Relaxed structures from a DFT study of N on O's site in amorphous In-Ga-Zn oxide (In:Ga:Zn = 3:1:2)

They can include metastable forms and reference structures, such as a clean host or a free molecule. Learned potentials proposed many of the starting structures, and made any amorphous part.

A periodic cell (Ga12In36NO95Zn24, charge +1), relaxed in r2SCAN:
168
Lattice="12.8884 0 0 0 12.8884 0 0 0 12.8884" pbc="T T T"
In 10.491 1.994 0.026
Ga 4.256 7.419 0.002
In 0.609 12.472 0.081
In 9.2 4.997 0.266
O 10.566 6.849 0.346
O 9.071 0.298 0.399
O 12.624 9.647 0.361
O 4.295 2.897 0.523
In 1.588 5.406 0.461
In 6.42 3.055 0.582
O 8.566 2.83 0.791
O 4.802 10.426 1.14
O 1.921 1.016 1.227
O 0.539 7.103 1.248
Zn 11.211 10.66 1.261
O 8.034 7.617 1.449
Ga 5.572 12.274 1.374
O 0.092 4.429 1.459
In 6.463 9.143 1.487
In 0.269 2.374 1.619
O 5.127 7.415 1.605
In 1.395 9.005 1.641
O 7.32 11.381 1.565
Zn 6.552 6.074 1.684
O 12.335 12.295 1.81
O 6.503 1.139 1.97
Ga 8.371 1.355 1.951
In 11.76 6.028 2.079
O 2.157 10.91 2.093
O 11.084 2.153 2.216
O 5.975 4.279 2.265
O 9.791 5.161 2.28
Zn 4.109 3.659 2.418
O 2.786 5.107 2.662
Zn 2.901 0.973 2.932
O 4.526 12.44 2.942
O 10.332 10.834 2.966
Zn 11.013 0.331 3.181
In 3.955 10.344 3.212
O 9.072 0.322 3.308
In 9.028 6.987 3.292
O 11.03 7.572 3.314
O 2.742 8.449 3.316
O 6.044 9.719 3.448
In 0.731 11.683 3.447
O 1.081 2.512 3.525
O 8.264 2.952 3.538
In 8.296 11.101 3.463
O 0.122 9.669 3.615
O 4.086 2.284 3.843
In 10.28 3.696 3.765
O 7.082 6.387 3.751
In 3.716 6.613 3.873
In 5.684 0.884 4.027
O 12.112 4.963 4.038
In 1.258 4.548 4.086
O 8.7 9.033 4.243
In 6.855 4.27 4.252
In 10.948 9.412 4.374
O 2.144 0.009 4.479
O 12.289 12.878 4.71
In 6.707 8.355 4.823
O 7.155 12.23 4.803
Zn 8.428 1.424 4.873
O 4.944 4.841 4.907
O 9.732 5.686 5.067
O 1.825 6.441 5.066
Zn 11.522 6.472 5.121
In 1.311 8.704 5.068
O 10.17 2.163 5.209
O 3.544 10.364 5.295
In 0.897 1.556 5.381
O 6.638 1.987 5.548
O 4.769 7.51 5.475
Zn 3.831 3.478 5.768
O 1.875 3.568 5.929
O 12.048 8.147 5.881
O 0.935 10.674 6.242
O 10.526 10.572 6.298
Ga 6.486 11.56 6.396
In 2.861 11.993 6.354
O 7.307 7.287 6.502
O 6.31 9.764 6.478
O 7.445 4.628 6.61
Zn 4.236 9.078 6.557
In 12.176 11.896 6.612
O 5.018 12.697 6.557
O 12.476 2.703 6.662
In 5.686 5.882 6.722
Zn 8.896 6.217 6.667
Ga 10.764 2.197 6.902
O 2.221 8.429 6.978
Ga 5.75 1.458 7.122
In 2.215 6.392 7.213
N 1.607 0.611 7.336
O 4.192 2.366 7.314
O 3.857 5.153 7.35
Zn 10.969 8.854 7.408
Zn 9.458 11.761 7.446
O 10.769 0.415 7.501
Ga 0.852 3.645 7.561
O 7.623 12.096 7.748
O 0.481 5.436 7.875
O 9.726 3.159 8.024
O 9.562 7.618 8.048
Ga 7.954 3.642 8.061
In 7.004 8.509 8.123
In 1.175 9.803 8.198
O 0.563 12.783 8.162
O 6.82 2.231 8.444
O 4.733 8.928 8.506
O 2.787 11.351 8.606
O 12.071 9.854 8.675
In 2.997 1.393 8.784
O 6.179 6.547 8.836
O 1.939 3.298 9.043
Zn 3.463 4.568 9.161
O 2.787 6.422 9.474
Zn 4.495 7.242 9.53
O 9.883 11.684 9.477
In 11.226 0.558 9.629
O 12.071 2.553 9.596
Ga 3.719 10.079 9.556
Zn 7.908 11.434 9.586
O 4.842 0.91 9.708
O 10.995 5.631 9.683
Zn 12.884 5.839 9.668
O 7.599 9.545 9.711
O 8.125 4.367 9.755
Ga 9.913 7.089 9.793
Ga 5.838 2.443 10.025
O 2.128 9.194 9.956
In 10.231 3.693 10.07
Zn 1.48 12.119 10.151
O 4.957 4.074 10.341
In 11.148 10.44 10.565
In 6.824 5.734 10.721
O 2.174 1.055 10.77
O 9.839 1.618 10.818
O 12.4 12.122 10.843
In 0.739 2.58 10.921
O 10.805 8.407 10.875
O 8.561 6.918 11.043
Zn 2.161 7.595 11.002
O 4.76 10.586 10.954
Zn 6.254 9.297 11.073
Zn 5.375 12.492 11.054
O 7.376 12.142 11.316
O 0.585 6.5 11.353
O 5.385 7.516 11.368
Zn 8.181 1.031 11.517
O 6.676 2.158 11.591
Zn 3.802 4.061 11.942
O 1.981 11.456 11.911
O 10.627 3.961 12.125
O 1.885 3.669 12.166
In 12.227 7.79 12.382
O 3.406 5.864 12.517
O 12.553 1.554 12.589
In 9.099 8.304 12.561
O 7.437 9.61 12.554
O 9.948 10.44 12.592
Zn 3.47 10.589 12.648
Zn 3.267 1.3 12.688
O 7.115 5.117 12.759
O 2.801 8.569 12.761
Ga 8.327 11.407 12.826
O 4.679 12.876 12.788

A periodic cell (Ga12In36NO95Zn24, charge +1), relaxed in HSE06:
168
Lattice="12.8884 0 0 0 12.8884 0 0 0 12.8884" pbc="T T T"
In 10.515 1.976 0.038
In 1.428 5.447 0.203
In 0.636 12.495 0.15
In 9.223 4.959 0.296
O 10.55 6.849 0.317
O 9.099 0.237 0.378
O 12.62 9.663 0.388
O 4.309 2.885 0.546
In 6.438 3.044 0.608
O 8.574 2.767 0.829
O 4.789 10.426 1.148
O 1.935 1.054 1.242
O 0.516 7.118 1.208
Zn 11.189 10.685 1.25
O 0.111 4.454 1.398
O 8.041 7.637 1.446
Ga 5.562 12.245 1.381
O 5.145 7.434 1.549
In 6.442 9.134 1.485
In 0.283 2.414 1.631
O 7.323 11.377 1.56
Zn 6.548 6.093 1.654
In 1.372 9.003 1.66
O 12.335 12.297 1.833
Ga 8.373 1.218 1.875
O 6.515 1.119 1.976
In 11.78 6.038 2.068
O 2.143 10.894 2.118
O 11.108 2.169 2.201
O 5.99 4.296 2.249
O 9.821 5.183 2.274
Zn 4.128 3.676 2.439
Zn 2.936 0.952 2.94
O 2.851 5.082 2.859
O 4.532 12.435 2.946
O 10.303 10.829 2.954
Zn 11.022 0.399 3.214
In 3.944 10.336 3.217
O 9.062 0.354 3.336
In 9.034 7.012 3.272
O 11.027 7.586 3.285
O 2.702 8.453 3.344
O 5.997 9.655 3.437
O 1.049 2.536 3.545
In 8.295 11.088 3.458
In 0.718 11.671 3.466
O 8.289 3.08 3.62
O 0.1 9.673 3.61
O 7.092 6.427 3.731
In 10.29 3.752 3.788
O 4.133 2.258 3.856
In 5.726 0.856 4.028
O 12.132 4.988 4.008
In 3.651 6.638 3.959
In 1.265 4.551 4.134
In 6.866 4.353 4.228
O 8.687 9.034 4.238
In 10.932 9.421 4.35
O 2.13 0.008 4.457
O 12.296 0 4.716
O 7.082 12.135 4.748
In 6.698 8.342 4.829
Zn 8.469 1.538 4.863
O 5.019 4.797 5.001
O 9.735 5.721 5.053
O 1.769 6.472 5.127
Zn 11.518 6.494 5.092
In 1.253 8.697 5.08
O 10.241 2.198 5.206
O 3.58 10.392 5.293
In 0.905 1.553 5.378
O 4.764 7.483 5.493
O 6.683 1.886 5.581
Zn 3.878 3.382 5.714
O 12.034 8.171 5.849
O 1.923 3.558 5.923
O 0.934 10.686 6.19
O 10.525 10.595 6.264
In 2.878 12.008 6.323
Ga 6.465 11.534 6.374
O 7.287 7.282 6.513
Zn 4.218 9.068 6.541
O 6.285 9.741 6.48
In 12.173 11.897 6.596
O 5.017 12.677 6.601
O 12.514 2.71 6.676
O 7.49 4.643 6.691
Zn 8.888 6.213 6.674
In 5.701 5.842 6.767
Ga 10.803 2.208 6.913
O 2.195 8.458 6.98
Ga 5.788 1.423 7.156
N 1.633 0.6 7.297
O 4.242 2.361 7.321
In 2.221 6.436 7.254
O 3.853 5.221 7.413
Zn 10.966 8.874 7.379
Zn 9.459 11.786 7.421
O 10.782 0.423 7.504
Ga 0.913 3.65 7.538
O 7.617 12.079 7.708
O 0.519 5.426 7.887
O 9.612 7.602 8.03
O 9.745 3.127 8.053
Ga 7.977 3.622 8.108
In 6.941 8.499 8.118
O 0.594 12.789 8.076
In 1.174 9.872 8.157
O 6.833 2.224 8.483
O 4.694 8.9 8.508
O 12.075 9.904 8.617
O 2.793 11.372 8.589
In 3.019 1.37 8.748
O 6.189 6.536 8.862
O 1.956 3.26 9.021
Zn 3.438 4.569 9.191
O 2.758 6.446 9.534
Zn 4.494 7.208 9.542
Ga 3.705 10.087 9.529
O 9.863 11.679 9.46
In 11.186 0.549 9.632
O 12.053 2.513 9.625
Zn 7.891 11.419 9.553
O 4.846 0.911 9.715
O 10.987 5.618 9.716
Zn 12.865 5.838 9.656
O 7.536 9.545 9.682
O 8.152 4.351 9.797
Ga 9.928 7.096 9.778
O 2.076 9.277 9.935
Ga 5.826 2.445 10.05
In 10.243 3.677 10.093
Zn 1.476 12.103 10.187
O 4.943 4.068 10.364
In 11.149 10.442 10.505
O 2.198 1.025 10.733
In 6.862 5.736 10.728
O 10.843 8.422 10.828
O 12.386 12.113 10.791
O 9.842 1.605 10.852
In 0.752 2.501 10.884
O 4.732 10.573 10.941
O 8.551 6.979 10.997
Zn 2.113 7.695 10.973
Zn 5.371 12.474 11.047
Zn 6.223 9.269 11.068
O 0.544 6.569 11.34
O 7.379 12.13 11.298
O 5.36 7.482 11.373
Zn 8.171 1.022 11.52
O 6.676 2.164 11.613
O 1.864 3.708 12.024
Zn 3.808 4.064 11.988
O 1.964 11.478 11.964
O 10.622 3.933 12.144
In 12.179 7.849 12.395
O 12.578 1.542 12.608
In 9.069 8.291 12.558
O 7.404 9.595 12.55
O 9.924 10.392 12.579
Zn 3.461 10.564 12.641
Zn 3.302 1.282 12.718
O 3.383 5.815 12.653
O 2.781 8.561 12.74
O 7.172 5.109 12.757
Ga 8.305 11.36 12.796
O 4.705 12.865 12.789
Ga 4.218 7.391 12.883

A periodic cell (Ga12In36O96Zn24), relaxed in r2SCAN:
168
Lattice="12.8884 0 0 0 12.8884 0 0 0 12.8884" pbc="T T T"
In 10.483 2.027 0.022
O 9.797 10.329 0.109
In 0.528 12.487 0.08
Zn 3.477 1.203 0.197
In 9.183 5.065 0.237
O 10.549 6.883 0.337
O 9.026 0.323 0.405
O 12.673 9.762 0.379
O 4.315 2.922 0.598
In 6.45 3.067 0.598
O 8.578 2.855 0.802
O 0.504 7.151 1.122
O 4.811 10.435 1.101
O 1.916 1.053 1.249
O 0.135 4.501 1.271
Zn 11.219 10.716 1.336
Ga 5.668 12.247 1.447
O 8.004 7.594 1.463
In 6.437 9.116 1.478
In 0.296 2.468 1.556
O 5.096 7.383 1.57
In 1.398 9.01 1.607
O 7.348 11.342 1.635
Zn 6.547 6.059 1.704
O 12.338 12.352 1.848
O 6.537 1.139 2.044
Ga 8.393 1.391 1.981
In 11.786 6.036 2.021
O 2.154 10.918 2.069
O 11.137 2.217 2.216
O 6.036 4.254 2.314
O 9.817 5.164 2.264
Zn 4.178 3.658 2.511
O 2.925 5.082 2.785
Zn 2.899 1.031 2.965
O 4.562 12.417 2.957
In 3.959 10.333 3.128
Zn 11.089 0.41 3.232
O 2.807 8.423 3.183
O 10.503 10.871 3.15
O 9.165 0.335 3.268
In 9.065 6.982 3.279
O 11.063 7.562 3.307
O 6.001 9.651 3.435
In 8.454 11.102 3.45
In 0.717 11.662 3.443
O 1.145 2.571 3.455
O 8.328 2.925 3.56
O 0.21 9.615 3.596
In 10.316 3.693 3.782
O 7.125 6.354 3.76
In 3.816 6.641 3.806
O 4.129 2.247 3.891
O 12.174 4.947 3.95
In 5.707 0.82 4.101
In 1.334 4.612 4.053
O 8.746 9.032 4.24
In 6.902 4.22 4.304
O 2.161 12.879 4.411
In 11.074 9.382 4.46
O 12.339 0.02 4.735
In 6.752 8.337 4.799
O 7.343 12.239 4.805
Zn 8.494 1.369 4.886
O 5.01 4.774 4.997
O 1.888 6.508 5.017
In 1.53 8.747 4.989
O 9.791 5.633 5.08
Zn 11.585 6.425 5.072
O 3.51 10.249 5.193
In 0.891 1.626 5.289
O 10.216 2.141 5.266
O 4.798 7.484 5.465
O 6.689 2.017 5.553
Zn 3.825 3.448 5.798
O 1.878 3.63 5.897
O 12.095 8.068 5.869
O 1.014 10.62 6.187
In 2.899 11.961 6.201
O 5.144 12.684 6.308
Ga 6.643 11.552 6.374
O 7.316 7.239 6.457
Zn 4.329 9.093 6.529
O 6.388 9.761 6.456
O 10.789 10.487 6.492
O 12.493 2.759 6.64
O 7.455 4.594 6.66
Zn 8.873 6.121 6.656
In 5.686 5.86 6.755
In 12.47 12.046 6.752
O 1.43 0.495 6.989
Ga 5.702 1.462 7.049
Ga 10.814 2.174 6.98
O 2.34 8.407 6.952
In 2.275 6.371 7.132
O 4.026 2.116 7.204
O 3.87 5.099 7.443
Zn 10.963 8.632 7.375
Zn 9.636 11.725 7.447
Ga 0.847 3.729 7.534
O 10.963 0.413 7.618
O 7.771 12.068 7.731
O 0.5 5.522 7.802
O 9.653 3.077 8.042
Ga 7.892 3.568 8.11
O 9.401 7.621 8.087
In 7.13 8.473 8.09
In 0.998 9.547 8.052
O 3.199 11.759 8.31
O 6.631 2.237 8.47
O 4.743 9.028 8.476
In 2.807 1.11 8.627
O 6.173 6.594 8.823
O 12.807 11.234 8.765
O 1.948 3.244 8.949
O 12.285 8.47 8.863
Zn 3.311 4.645 9.279
Zn 12.665 6.47 9.343
Ga 3.792 10.368 9.327
O 11.946 2.519 9.548
O 2.76 6.602 9.465
Zn 4.501 7.351 9.493
O 9.953 11.563 9.45
O 10.923 5.698 9.648
Zn 7.991 11.385 9.599
O 7.557 9.528 9.715
In 11.241 0.467 9.82
O 8.083 4.362 9.763
Ga 9.803 7.113 9.847
O 2.119 9.657 9.845
O 1.372 0.734 10.046
O 4.522 1.054 9.967
In 10.221 3.718 10.047
Ga 5.66 2.485 10.074
In 11.409 10.273 10.15
Zn 1.236 11.712 10.254
O 4.907 4.18 10.391
In 6.748 5.717 10.726
In 0.71 2.534 10.75
Zn 2.105 7.949 10.831
O 9.805 1.608 10.853
O 10.591 8.529 10.938
O 4.735 10.681 10.867
Zn 6.166 9.324 11.036
Zn 5.389 12.546 11.04
O 8.5 6.871 11.127
O 0.517 6.818 11.193
O 12.138 11.967 11.229
O 7.402 12.141 11.296
O 5.338 7.511 11.355
Zn 8.132 1.056 11.544
O 6.637 2.206 11.575
O 1.869 3.707 11.893
Zn 3.792 4.067 12.04
O 2.132 11.76 11.978
O 10.591 3.996 12.102
In 12.121 7.963 12.386
O 7.32 9.625 12.53
O 12.56 1.615 12.558
O 3.329 5.837 12.608
In 9.021 8.357 12.595
O 2.804 8.639 12.636
Zn 3.493 10.619 12.592
O 4.883 0.019 12.839
O 7.076 5.108 12.776
In 1.314 5.523 12.818
Ga 4.188 7.396 12.858
Ga 8.307 11.412 12.867

A periodic cell (Ga12In36NO95Zn24, net moment 1 μB), relaxed in r2SCAN:
168
Lattice="12.8884 0 0 0 12.8884 0 0 0 12.8884" pbc="T T T"
In 10.54 2.038 0.024
O 3.374 5.817 0.023
O 9.802 10.337 0.147
In 0.604 12.34 0.138
Zn 3.509 1.193 0.175
In 9.193 5.094 0.227
O 9.088 0.337 0.334
O 10.549 6.911 0.364
O 12.708 9.852 0.409
O 4.385 2.894 0.528
In 6.511 3.052 0.536
O 8.625 2.849 0.789
O 4.811 10.455 1.119
O 0.491 7.202 1.165
O 1.964 1.04 1.26
Zn 11.201 10.784 1.367
Ga 5.692 12.262 1.434
O 0.319 4.529 1.473
O 7.986 7.616 1.459
In 6.436 9.139 1.467
In 0.337 2.427 1.553
In 1.412 9.083 1.618
O 7.376 11.391 1.609
Zn 6.554 6.055 1.701
O 5.081 7.399 1.664
Ga 8.421 1.35 1.915
O 12.346 12.394 1.863
O 6.564 1.142 2.013
In 11.78 6.052 2.031
O 2.131 11.039 2.046
O 11.174 2.237 2.193
O 6.094 4.227 2.289
O 9.817 5.184 2.251
Zn 4.249 3.628 2.418
O 3.062 5.061 2.761
O 4.58 12.45 2.949
Zn 2.882 1.004 3.012
O 2.812 8.556 3.145
In 3.975 10.398 3.148
O 9.167 0.351 3.249
O 10.477 10.902 3.171
Zn 11.094 0.445 3.268
In 9.056 6.999 3.287
O 11.06 7.58 3.304
O 6.061 9.728 3.426
O 1.171 2.505 3.47
In 8.42 11.083 3.451
In 0.73 11.732 3.49
O 8.357 2.948 3.575
In 3.841 6.763 3.572
O 0.201 9.685 3.599
O 7.118 6.355 3.74
O 4.174 2.229 3.835
In 10.318 3.715 3.771
In 1.314 4.632 3.774
O 12.133 4.929 3.959
In 5.77 0.82 4.081
In 6.923 4.232 4.295
O 8.748 9.026 4.253
In 11.064 9.401 4.453
O 2.22 12.872 4.528
O 12.365 0.085 4.736
O 1.739 6.587 4.689
In 6.725 8.355 4.794
O 7.334 12.241 4.803
Zn 8.523 1.389 4.868
In 1.486 8.737 4.972
O 5.081 4.661 5.118
O 9.765 5.665 5.076
Zn 11.571 6.431 5.055
O 3.573 10.23 5.226
O 10.267 2.13 5.254
O 4.782 7.445 5.317
In 0.873 1.85 5.398
O 6.726 2.004 5.549
Zn 3.79 3.284 5.546
O 1.961 3.927 5.721
O 12.064 8.073 5.866
O 1.094 10.551 6.215
In 2.98 11.911 6.274
O 7.267 7.224 6.436
Ga 6.664 11.555 6.396
O 5.167 12.697 6.389
Zn 4.202 8.905 6.502
O 6.409 9.764 6.461
O 10.835 10.529 6.472
O 12.478 2.939 6.743
O 7.503 4.597 6.743
In 2.103 5.971 6.663
Zn 8.849 6.136 6.664
In 12.544 12.029 6.718
In 5.687 5.82 6.758
O 2.241 8.13 6.904
N 1.425 0.552 6.964
Ga 5.713 1.517 7.041
Ga 10.817 2.196 6.974
O 4.057 2.228 7.179
Zn 10.939 8.657 7.357
Zn 9.71 11.77 7.456
O 11.073 0.465 7.662
O 3.852 5.588 7.685
O 7.839 12.069 7.718
O 0.567 5.535 8.001
In 1.036 9.416 8.031
O 9.682 3.054 8.103
O 9.366 7.683 8.077
In 7.113 8.481 8.07
Ga 7.916 3.564 8.184
Ga 0.401 3.722 8.184
O 4.662 8.98 8.415
O 3.185 11.791 8.406
O 6.631 2.231 8.504
In 2.798 1.192 8.596
O 12.851 11.175 8.722
O 6.217 6.634 8.852
O 12.249 8.481 8.866
O 2.016 3.217 9.052
Zn 4.385 7.211 9.24
Zn 3.22 4.727 9.35
Ga 3.809 10.339 9.331
Zn 12.668 6.555 9.439
O 10.027 11.561 9.447
O 12.193 3.118 9.576
O 10.896 5.794 9.632
Zn 8.055 11.355 9.574
O 7.544 9.529 9.706
In 11.481 0.362 9.801
O 0.924 0.756 9.766
O 8.102 4.361 9.836
Ga 9.765 7.186 9.846
O 2.122 9.642 9.845
O 4.417 1.125 10.037
Ga 5.648 2.506 10.101
In 10.246 3.827 10.075
O 2.881 6.506 10.072
In 11.463 10.226 10.107
Zn 1.291 11.716 10.178
O 4.937 4.203 10.425
In 6.716 5.771 10.749
O 10.072 1.613 10.779
O 4.786 10.692 10.836
In 0.786 2.497 10.9
Zn 2.118 8.014 10.956
O 10.574 8.559 10.967
Zn 6.169 9.265 11.03
Zn 5.45 12.58 11.008
O 8.504 6.886 11.155
O 7.468 12.186 11.238
O 0.474 6.887 11.284
O 12.243 11.844 11.258
Zn 8.309 1.071 11.386
O 6.724 2.122 11.523
O 5.419 7.505 11.484
O 2.238 11.933 11.874
O 1.895 3.731 12.016
O 10.64 4.021 12.14
Zn 3.824 4.163 12.063
In 12.094 8.044 12.453
O 7.323 9.678 12.521
Zn 3.564 10.713 12.546
O 12.615 1.571 12.558
In 9.005 8.381 12.607
O 2.839 8.711 12.709
O 7.097 5.102 12.78
Ga 8.323 11.431 12.831
O 4.895 12.864 12.811
In 1.341 5.587 12.858
Ga 4.203 7.411 12.884

A periodic cell (Ga12In36NO95Zn24, net moment 1 μB), relaxed in HSE06:
168
Lattice="12.8884 0 0 0 12.8884 0 0 0 12.8884" pbc="T T T"
In 10.553 2.044 0.029
O 3.346 5.812 0.072
O 9.781 10.303 0.142
In 0.573 12.38 0.109
Zn 3.526 1.226 0.208
In 9.218 5.094 0.243
O 9.128 0.276 0.3
O 10.544 6.904 0.342
O 12.691 9.822 0.417
O 4.421 2.912 0.533
In 6.548 3.056 0.555
O 8.642 2.779 0.836
O 4.797 10.446 1.134
O 0.491 7.199 1.154
O 1.97 1.065 1.283
O 0.307 4.524 1.438
O 7.983 7.619 1.444
Zn 11.189 10.775 1.353
Ga 5.662 12.23 1.427
In 6.409 9.116 1.455
In 0.341 2.434 1.578
In 1.4 9.093 1.617
O 7.372 11.416 1.592
Zn 6.554 6.077 1.674
O 5.055 7.398 1.665
Ga 8.414 1.195 1.821
O 12.353 12.378 1.848
O 6.564 1.134 1.987
In 11.796 6.062 2.022
O 2.141 11.023 2.077
O 11.188 2.223 2.189
O 9.841 5.2 2.242
O 6.104 4.255 2.275
Zn 4.266 3.645 2.424
O 3.078 5.062 2.836
Zn 2.908 0.977 3.035
O 4.583 12.453 2.953
O 10.422 10.934 3.149
O 2.753 8.581 3.189
In 3.969 10.4 3.175
O 9.121 0.394 3.29
Zn 11.069 0.428 3.272
In 9.063 7.017 3.27
O 11.056 7.604 3.269
O 6.047 9.681 3.402
In 8.373 11.066 3.448
O 1.148 2.525 3.498
In 0.738 11.742 3.478
In 3.799 6.813 3.556
O 0.159 9.72 3.598
O 8.367 3.091 3.676
O 7.126 6.403 3.719
O 4.203 2.223 3.824
In 10.337 3.737 3.76
In 1.321 4.627 3.811
O 12.141 4.944 3.933
In 5.813 0.829 4.037
O 8.743 9.028 4.238
In 6.918 4.334 4.272
In 11.028 9.43 4.416
O 2.207 12.873 4.551
O 12.368 0.071 4.73
O 1.687 6.581 4.701
O 7.212 12.153 4.746
In 6.713 8.347 4.799
Zn 8.539 1.519 4.866
Zn 11.568 6.455 5.019
In 1.356 8.7 4.982
O 9.77 5.72 5.063
O 5.131 4.621 5.189
O 3.664 10.292 5.249
O 10.32 2.161 5.252
O 4.769 7.425 5.292
In 0.859 1.835 5.398
O 6.737 1.901 5.579
Zn 3.812 3.254 5.55
O 1.99 3.934 5.735
O 12.067 8.107 5.815
O 1.117 10.544 6.216
In 2.997 11.915 6.296
O 7.247 7.201 6.433
O 10.851 10.543 6.436
Ga 6.649 11.524 6.392
Zn 4.158 8.879 6.47
O 6.455 9.729 6.464
O 5.16 12.635 6.544
In 2.12 5.97 6.656
Zn 8.845 6.132 6.662
In 12.562 12.017 6.705
O 12.505 2.933 6.763
O 7.527 4.605 6.81
In 5.705 5.796 6.8
O 2.209 8.128 6.877
N 1.427 0.554 6.961
Ga 10.839 2.2 6.98
Ga 5.728 1.463 7.077
O 4.075 2.193 7.179
Zn 10.952 8.681 7.327
Zn 9.733 11.781 7.439
O 11.102 0.466 7.659
O 3.855 5.632 7.703
O 7.862 12.049 7.678
O 0.598 5.546 8.001
In 1.051 9.427 8.031
O 9.696 3.029 8.123
O 9.373 7.713 8.061
In 7.125 8.466 8.059
Ga 7.931 3.545 8.219
Ga 0.427 3.737 8.188
O 4.623 8.988 8.388
O 3.103 11.787 8.45
O 6.638 2.224 8.527
In 2.803 1.207 8.597
O 12.852 11.176 8.712
O 12.255 8.494 8.833
O 6.219 6.643 8.868
O 2.034 3.216 9.042
Zn 4.37 7.217 9.203
Ga 3.792 10.332 9.33
Zn 3.233 4.729 9.365
Zn 12.65 6.56 9.421
O 10.038 11.544 9.429
Zn 8.058 11.345 9.539
O 12.219 3.198 9.598
O 10.876 5.811 9.619
O 7.506 9.534 9.683
In 11.476 0.338 9.795
O 0.903 0.784 9.768
Ga 9.768 7.217 9.827
O 2.115 9.615 9.838
O 8.12 4.351 9.863
O 4.428 1.125 10.032
Ga 5.661 2.498 10.127
In 10.26 3.842 10.073
O 2.933 6.494 10.137
In 11.477 10.224 10.089
Zn 1.312 11.743 10.145
O 4.957 4.196 10.443
O 10.104 1.602 10.789
In 6.736 5.776 10.752
O 4.766 10.677 10.834
In 0.778 2.509 10.899
Zn 2.11 8.005 10.959
O 10.598 8.567 10.954
Zn 6.159 9.249 11.024
Zn 5.437 12.565 11.014
O 8.491 6.935 11.116
O 12.229 11.84 11.247
O 7.471 12.174 11.218
O 0.463 6.886 11.279
Zn 8.325 1.054 11.369
O 6.743 2.114 11.546
O 5.445 7.486 11.534
O 2.195 11.912 11.883
O 1.905 3.748 11.973
O 10.613 4.007 12.136
Zn 3.832 4.184 12.079
In 12.088 8.035 12.45
O 7.305 9.665 12.528
O 12.627 1.59 12.571
In 8.996 8.37 12.597
Zn 3.542 10.709 12.552
O 2.829 8.703 12.719
O 7.151 5.091 12.777
In 1.326 5.581 12.834
Ga 8.304 11.387 12.803
O 4.863 12.846 12.814
Ga 4.182 7.397 12.881
